Relaxed surfaces of ZnSnP2 (I-42d)

Miller indices refer to the conventional cell with roughly a = 5.6 Å, c = 11.3 Å. A slab's termination, or an adsorbate's site, needn't be the most stable one. Unless it was free, the lattice is the bulk crystal's, which may come from another functional.

A (100) slab with P8Sn6 beyond the crystal's formula (36 P, 20 Sn and 14 Zn atoms), relaxed in r2SCAN+rVV10:
70
Lattice="5.6298 0 0 0 22.5739 0 0 0 28.6057" pbc="T T F"
P 2.095 2.096 7.261
P 3.577 3.72 7.351
Sn 0.506 14.35 8.492
Sn 5.592 2.877 8.686
Sn 2.576 0.425 9.102
Zn 3.085 5.296 9.076
Sn 2.407 12.195 9.345
P 4.307 7.139 9.801
P 1.223 21.046 9.77
P 1.337 10.038 9.941
P 3.382 17.451 9.893
P 1.37 4.288 10.211
P 4.581 13.006 10.263
P 4.418 1.398 10.37
P 1.87 15.849 10.386
Sn 2.814 8.534 11.335
Sn 2.646 19.578 11.321
Zn 2.81 2.866 11.508
Sn 5.527 5.798 11.535
Zn 0.026 11.293 11.512
Sn 5.436 16.881 11.522
Zn 0.134 22.365 11.465
Zn 2.991 14.14 11.685
P 1.432 1.369 12.714
P 4.316 20.969 12.706
P 1.45 12.753 12.838
P 4.087 4.247 12.92
P 4.354 9.866 12.87
P 1.448 7.129 12.993
P 1.207 18.373 13.003
P 4.143 15.502 13.147
Sn 2.935 22.538 14.132
Sn 0.047 2.823 14.284
Zn 2.795 5.658 14.312
Zn 5.61 8.451 14.293
Sn 2.862 11.286 14.322
Zn 2.653 16.959 14.269
Zn 5.468 19.723 14.337
Sn 0.12 14.145 14.474
P 1.328 21.181 15.459
P 4.263 6.98 15.613
P 4.022 18.31 15.603
P 1.539 4.243 15.736
P 1.272 9.862 15.685
P 4.265 1.356 15.768
P 4.247 12.739 15.892
P 1.501 15.714 15.899
Zn 0.176 22.542 16.921
Zn 2.841 2.815 17.094
Sn 2.712 8.31 17.071
Zn 5.624 11.243 17.098
Zn 2.949 14.317 17.14
Sn 2.621 19.801 17.083
Sn 5.629 5.575 17.271
Sn 5.461 17.105 17.284
P 1.603 12.71 18.236
P 4.685 20.834 18.22
P 1.766 1.103 18.343
P 4.185 9.821 18.394
P 4.152 4.071 18.665
P 0.567 19.231 18.712
P 1.492 6.97 18.805
P 4.038 15.636 18.835
Sn 5.222 1.913 19.261
Zn 0.27 8.813 19.529
Sn 5.391 13.684 19.504
Sn 2.777 11.232 19.92
Sn 3.321 22.333 20.113
P 0.762 10.389 21.255
P 4.91 12.012 21.345

A (100) slab with Sn2Zn4 beyond the crystal's formula (28 P, 16 Sn and 18 Zn atoms), relaxed in r2SCAN+rVV10:
62
Lattice="5.6298 0 0 0 22.5739 0 0 0 25.5396" pbc="T T F"
Sn 5.269 6.097 6.867
Sn 2.717 8.368 7.058
Zn 0.753 10.196 7.565
Zn 2.779 2.841 8.114
Zn 2.941 13.989 8.085
P 4.456 15.584 8.303
P 1.31 1.194 8.368
P 1.397 12.408 8.44
P 4.25 4.415 8.626
P 4.334 9.679 8.604
P 1.29 6.942 8.685
Sn 3.043 22.383 9.79
Sn 0.004 14.011 9.894
Sn 0.051 2.779 10.001
Zn 2.665 5.604 10.024
Zn 3.169 16.525 10.008
Zn 0.011 8.342 10.056
Sn 2.946 11.133 10.065
Zn 4.986 20.447 10.251
P 4.08 18.433 11.061
P 4.115 7.028 11.308
P 1.513 15.501 11.28
P 1.24 21.32 11.252
P 4.121 1.445 11.431
P 1.464 4.216 11.514
P 1.303 9.782 11.464
P 4.257 12.69 11.535
Sn 5.599 17.032 12.608
Zn 5.564 0.095 12.717
Zn 2.839 14.145 12.749
Sn 2.623 19.796 12.696
Zn 2.749 2.727 12.823
Sn 5.438 5.6 12.843
Zn 0.024 11.251 12.791
Sn 2.784 8.364 12.931
P 1.442 12.705 14.004
P 4.278 21.179 14.026
P 1.306 1.377 14.108
P 4.118 15.613 14.076
P 1.301 18.368 14.231
P 4.055 4.075 14.288
P 4.328 9.894 14.26
P 1.265 6.963 14.479
Zn 2.172 4.949 15.289
Sn 2.866 0.042 15.539
Zn 0.354 8.87 15.531
Sn 0.132 14.262 15.474
Zn 2.826 17.054 15.483
Zn 5.479 19.792 15.515
Sn 2.819 11.385 15.646
Sn 0.228 3.012 15.75
P 1.519 15.716 16.936
P 4.105 18.454 16.855
P 1.435 20.981 16.914
P 4.212 12.988 17.099
P 4.125 1.627 17.172
P 1.641 9.812 17.237
Zn 5.594 22.555 17.425
Zn 0.127 11.407 17.455
Zn 3.568 15.2 17.975
Sn 5.531 17.028 18.481
Sn 2.454 19.298 18.672

A (100) slab with Sn3Zn5 beyond the crystal's formula (26 P, 16 Sn and 18 Zn atoms), relaxed in r2SCAN+rVV10:
60
Lattice="11.2596 0 0 0 11.287 0 0 0 28.3545" pbc="T T F"
P 10.062 10.295 8.559
Zn 0.467 0.599 8.956
Sn 10.86 3.055 9.682
Sn 2.97 11.011 9.708
Sn 6.04 2.231 9.761
Sn 8.41 0.212 10.035
Zn 10.849 8.907 10.237
Zn 4.936 9.269 10.212
Zn 9.047 4.921 10.373
Zn 2.739 5.63 10.829
P 9.874 6.971 11.203
P 4.319 7.152 11.209
P 4.217 1.314 11.333
P 7.126 4.028 11.293
P 6.928 9.853 11.291
P 1.35 4.003 11.372
P 1.386 9.844 11.387
P 9.912 1.536 11.575
Zn 2.881 2.686 12.694
Sn 5.698 5.542 12.702
Sn 8.368 8.368 12.724
Zn 5.589 11.236 12.724
Zn 0.018 11.286 12.684
Zn 8.484 2.824 12.88
Sn 0.027 5.6 12.851
Sn 2.803 8.442 12.87
P 7.005 1.354 13.988
P 9.949 9.861 14.048
P 1.442 1.324 14.051
P 4.066 4.202 14.101
P 9.756 4.217 14.307
P 7.003 6.968 14.303
P 4.379 9.845 14.253
P 1.44 6.998 14.367
Sn 5.641 2.798 15.484
Zn 11.221 8.468 15.474
Sn 8.418 11.243 15.503
Sn 0.076 2.724 15.63
Zn 2.856 5.593 15.631
Zn 8.426 5.642 15.671
Zn 5.563 8.33 15.66
Sn 2.747 11.186 15.652
P 9.792 7.179 16.779
P 7.058 4.201 16.967
P 4.228 6.957 17.022
P 7.095 9.646 16.983
P 4.125 1.508 17.145
P 1.517 4.21 17.063
P 1.319 9.671 17.062
P 9.831 1.328 17.151
Zn 5.706 11.274 17.525
Zn 10.657 10.564 17.982
Zn 8.856 3.264 18.117
Zn 3.508 3.625 18.143
Sn 0.035 5.855 18.32
Sn 5.475 5.368 18.646
Sn 2.404 7.875 18.593
Sn 8.844 8.699 18.672
Zn 7.977 6.242 19.399
P 9.643 4.652 19.796

A (100) slab with Sn3Zn5 beyond the crystal's formula (26 P, 16 Sn and 18 Zn atoms, net moment 2 μB), relaxed in r2SCAN+rVV10:
60
Lattice="11.2596 0 0 0 11.287 0 0 0 28.3545" pbc="T T F"
P 10.059 10.294 8.545
Zn 0.475 0.596 8.946
Sn 10.856 3.047 9.677
Sn 2.974 11.005 9.684
Sn 6.089 2.186 9.855
Sn 8.436 0.182 10.063
Zn 10.854 8.913 10.234
Zn 4.932 9.27 10.196
Zn 9.063 4.924 10.354
Zn 2.733 5.636 10.831
P 9.867 6.979 11.202
P 4.322 7.151 11.206
P 4.203 1.307 11.341
P 7.133 4.06 11.291
P 6.921 9.844 11.298
P 1.339 4.012 11.368
P 1.397 9.841 11.376
P 9.91 1.536 11.583
Zn 2.874 2.704 12.687
Sn 5.689 5.551 12.711
Sn 8.371 8.37 12.737
Zn 5.582 11.238 12.725
Zn 0.028 11.28 12.678
Sn 0.02 5.609 12.85
Zn 8.476 2.83 12.875
Sn 2.805 8.441 12.866
P 1.445 1.327 14.044
P 7.003 1.356 13.99
P 4.063 4.199 14.101
P 9.956 9.866 14.05
P 9.749 4.222 14.304
P 7 6.97 14.311
P 4.381 9.843 14.253
P 1.442 6.999 14.365
Sn 5.639 2.798 15.489
Zn 11.228 8.473 15.479
Sn 8.425 11.253 15.505
Sn 0.074 2.727 15.618
Zn 2.862 5.594 15.63
Sn 2.756 11.194 15.643
Zn 8.417 5.636 15.677
Zn 5.571 8.347 15.667
P 9.794 7.18 16.772
P 7.047 4.198 16.979
P 4.242 6.951 17.014
P 7.106 9.655 16.987
P 4.123 1.507 17.149
P 1.523 4.201 17.056
P 1.312 9.704 17.064
P 9.837 1.336 17.152
Zn 5.712 11.28 17.524
Zn 10.641 10.567 18
Zn 8.85 3.269 18.121
Zn 3.513 3.627 18.159
Sn 0.009 5.826 18.291
Sn 2.356 7.83 18.5
Sn 5.471 5.361 18.671
Sn 8.848 8.69 18.678
Zn 7.97 6.239 19.409
P 9.646 4.651 19.809

A (100) slab (32 P, 16 Sn and 16 Zn atoms), relaxed in r2SCAN+rVV10:
64
Lattice="11.2596 0 0 0 11.287 0 0 0 28.3545" pbc="T T F"
Zn 11.184 0 8.212
P 1.493 1.596 8.433
P 9.566 9.811 8.386
P 7.461 2.147 8.528
P 9.078 3.667 8.51
Sn 5.438 3.241 9.918
Sn 8.343 0.124 9.968
Sn 11.01 2.785 9.96
Zn 10.799 8.896 10.112
Zn 8.648 5.201 10.248
Sn 2.566 0.381 10.311
Zn 3.411 5.108 10.464
P 4.426 7.07 11.132
P 6.751 9.826 11.125
P 1.429 4.199 11.245
P 9.816 7.026 11.176
P 1.318 9.804 11.379
P 4.392 1.453 11.512
P 9.844 1.314 11.598
P 7.082 4.185 11.593
Sn 8.301 8.538 12.637
Zn 2.786 2.841 12.729
Sn 2.925 8.331 12.719
Zn 5.724 11.173 12.733
Sn 0.008 5.649 12.752
Zn 8.467 2.75 12.854
Sn 5.619 5.697 12.877
Zn 11.254 11.236 12.856
P 1.383 1.468 14.025
P 7.008 1.369 14.089
P 4.375 9.846 14.15
P 4.069 4.202 14.205
P 9.796 4.17 14.197
P 9.908 9.814 14.158
P 1.437 7.012 14.266
P 7.061 7.111 14.329
Sn 2.826 0.054 15.478
Zn 8.451 5.592 15.498
Zn 11.237 8.394 15.5
Sn 8.437 0.005 15.603
Sn 5.52 2.688 15.636
Zn 2.721 5.529 15.622
Zn 5.658 8.484 15.626
Sn 0.144 2.895 15.718
P 9.86 6.958 16.756
P 4.052 7.097 16.843
P 1.363 9.829 16.761
P 7.126 4.161 16.975
P 7.016 9.843 17.11
P 4.019 1.427 17.223
P 9.889 1.383 17.178
P 1.693 4.182 17.229
Zn 5.033 10.751 17.89
Sn 5.879 6.025 18.044
Zn 11.056 10.845 18.106
Zn 8.906 3.252 18.242
Sn 0.102 5.767 18.386
Sn 8.694 8.428 18.395
Sn 3.006 8.884 18.437
P 0.984 7.791 19.826
P 10.626 9.311 19.845
P 6.952 7.239 19.922
P 10.138 4.168 19.969
Zn 8.521 5.644 20.142
